Relaxed crystal structures

Ni4Al3Ge (Im-3m), relaxed in r2SCAN:
{"group": "Im-3m", "cell": {"a": 5.735}, "sites": [["Ge", "2a", 0, 0, 0], ["Al", "6b", 0, 0.5, 0.5], ["Ni", "8c", 0.25, 0.25, 0.25]]}

Ni9Si16 (Fm-3m), relaxed in r2SCAN:
{"group": "Fm-3m", "cell": {"a": 10.839}, "sites": [["Ni", "4a", 0, 0, 0], ["Ni", "24e", 0.252, 0, 0], ["Ni", "8c", 0.25, 0.25, 0.25], ["Si", "32f", 0.1284, 0.1284, 0.1284], ["Si", "32f", 0.3753, 0.3753, 0.3753]]}

Ni4GeSi (P-6m2), relaxed in r2SCAN:
{"group": "P-6m2", "cell": {"a": 3.924, "c": 4.985}, "sites": [["Ni", "2g", 0, 0, 0.2546], ["Ge", "1c", "1/3", "2/3", 0], ["Ni", "1e", "2/3", "1/3", 0], ["Si", "1f", "2/3", "1/3", 0.5], ["Ni", "1d", "1/3", "2/3", 0.5]]}

Ni11Ge3Si3 (P-62m), relaxed in r2SCAN:
{"group": "P-62m", "cell": {"a": 6.692, "c": 4.966}, "sites": [["Ni", "6i", 0.6691, 0, 0.2528], ["Ni", "2c", "1/3", "2/3", 0], ["Ni", "3g", 0.3313, 0, 0.5], ["Ge", "3f", 0.301, 0, 0], ["Si", "1b", 0, 0, 0.5], ["Si", "2d", "1/3", "2/3", 0.5]]}

Ni11Ge3Si3 (Pmn21), relaxed in r2SCAN:
{"group": "Pmn2_1", "cell": {"a": 11.172, "b": 5.014, "c": 6.948}, "sites": [["Ni", "2a", 0, 0.0642, 0], ["Ni", "2a", 0, 0.1973, 0.3569], ["Ni", "2a", 0, 0.7076, 0.2853], ["Ni", "4b", 0.1655, 0.4215, 0.1323], ["Ni", "4b", 0.1664, 0.2745, 0.7786], ["Ni", "4b", 0.168, 0.783, 0.8565], ["Ni", "4b", 0.1678, 0.9317, 0.5074], ["Ge", "2a", 0, 0.5286, 0.9336], ["Ge", "4b", 0.1558, 0.4707, 0.4724], ["Si", "2a", 0, 0.0049, 0.6766], ["Si", "4b", 0.1647, 0.9629, 0.1786]]}

Ti6Ni17Si7 (I4mm), relaxed in r2SCAN:
{"group": "I4mm", "cell": {"a": 7.876, "c": 11.236}, "sites": [["Ni", "2a", 0, 0, 0.03], ["Ni", "8d", 0.3254, 0, 0.1513], ["Ni", "8d", 0.336, 0, 0.8184], ["Ni", "8d", 0.2398, 0, 0.3708], ["Ni", "8d", 0.2364, 0, 0.6047], ["Ti", "2a", 0, 0, 0.2301], ["Ti", "2a", 0, 0, 0.7824], ["Ti", "8c", 0.2107, 0.2107, -0.0185], ["Si", "2a", 0, 0, 0.4876], ["Si", "4b", 0, 0.5, -0.0119], ["Si", "8c", 0.2529, 0.2529, 0.2352]]}

Ti6Ni17Ge7 (I4mm), relaxed in r2SCAN:
{"group": "I4mm", "cell": {"a": 8.007, "c": 11.453}, "sites": [["Ni", "2a", 0, 0, 0.036], ["Ni", "8d", 0.3213, 0, 0.1514], ["Ni", "8d", 0.3369, 0, 0.82], ["Ni", "8d", 0.241, 0, 0.3711], ["Ni", "8d", 0.2375, 0, 0.6053], ["Ti", "2a", 0, 0, 0.2347], ["Ti", "2a", 0, 0, 0.7845], ["Ti", "8c", 0.2079, 0.2079, -0.0189], ["Ge", "2a", 0, 0, 0.4883], ["Ge", "4b", 0, 0.5, -0.0096], ["Ge", "8c", 0.2537, 0.2537, 0.236]]}

Ti6Ni17Ge4Si3 (I4mm), relaxed in r2SCAN:
{"group": "I4mm", "cell": {"a": 7.952, "c": 11.356}, "sites": [["Ni", "2a", 0, 0, 0.036], ["Ni", "8d", 0.3274, 0, 0.151], ["Ni", "8d", 0.3391, 0, 0.8239], ["Ni", "8d", 0.2399, 0, 0.3757], ["Ni", "8d", 0.2368, 0, 0.6034], ["Ti", "2a", 0, 0, 0.2355], ["Ti", "2a", 0, 0, 0.7857], ["Ti", "8c", 0.2096, 0.2096, -0.0163], ["Si", "2a", 0, 0, 0.4898], ["Si", "4b", 0, 0.5, -0.0091], ["Ge", "8c", 0.2535, 0.2535, 0.2375]]}

Ti6Ni17Ge4Si3 (I4mm), relaxed in PBEsol:
{"group": "I4mm", "cell": {"a": 7.932, "c": 11.315}, "sites": [["Ni", "2a", 0, 0, 0.036], ["Ni", "8d", 0.3266, 0, 0.1529], ["Ni", "8d", 0.3391, 0, 0.8259], ["Ni", "8d", 0.2397, 0, 0.3775], ["Ni", "8d", 0.2367, 0, 0.6056], ["Ti", "2a", 0, 0, 0.2364], ["Ti", "2a", 0, 0, 0.7882], ["Ti", "8c", 0.21, 0.21, -0.0142], ["Si", "2a", 0, 0, 0.4917], ["Si", "4b", 0, 0.5, -0.0069], ["Ge", "8c", 0.2538, 0.2538, 0.2396]]}

Ti6Ni17Ge4Si3 (Fmm2), relaxed in r2SCAN:
{"group": "Fmm2", "cell": {"a": 11.233, "b": 11.248, "c": 11.363}, "sites": [["Ni", "4a", 0, 0, 0.036], ["Ni", "16e", 0.1587, 0.1631, 0.1554], ["Ni", "16e", 0.1663, 0.1698, 0.8202], ["Ni", "16e", 0.1172, 0.1203, 0.3739], ["Ni", "16e", 0.1152, 0.1183, 0.6075], ["Ti", "4a", 0, 0, 0.2354], ["Ti", "4a", 0, 0, 0.7855], ["Ti", "8d", 0.2091, 0, -0.0166], ["Ti", "8c", 0, 0.2095, -0.0162], ["Si", "4a", 0, 0, 0.4903], ["Si", "8c", 0, 0.2537, 0.2386], ["Ge", "8b", 0.25, 0.25, -0.0078], ["Ge", "8d", 0.2531, 0, 0.2379]]}

Ti6Ni17Ge4Si3 (I4/mmm), relaxed in r2SCAN:
{"group": "I4/mmm", "cell": {"a": 8.024, "c": 11.255}, "sites": [["Ti", "4e", 0, 0, 0.2806], ["Ti", "8h", 0.2826, 0.2826, 0], ["Ni", "16n", 0, 0.2404, 0.1155], ["Ni", "16n", 0, 0.3369, 0.335], ["Ni", "2a", 0, 0, 0], ["Ge", "8f", 0.25, 0.25, 0.25], ["Si", "2b", 0, 0, 0.5], ["Si", "4c", 0, 0.5, 0]]}
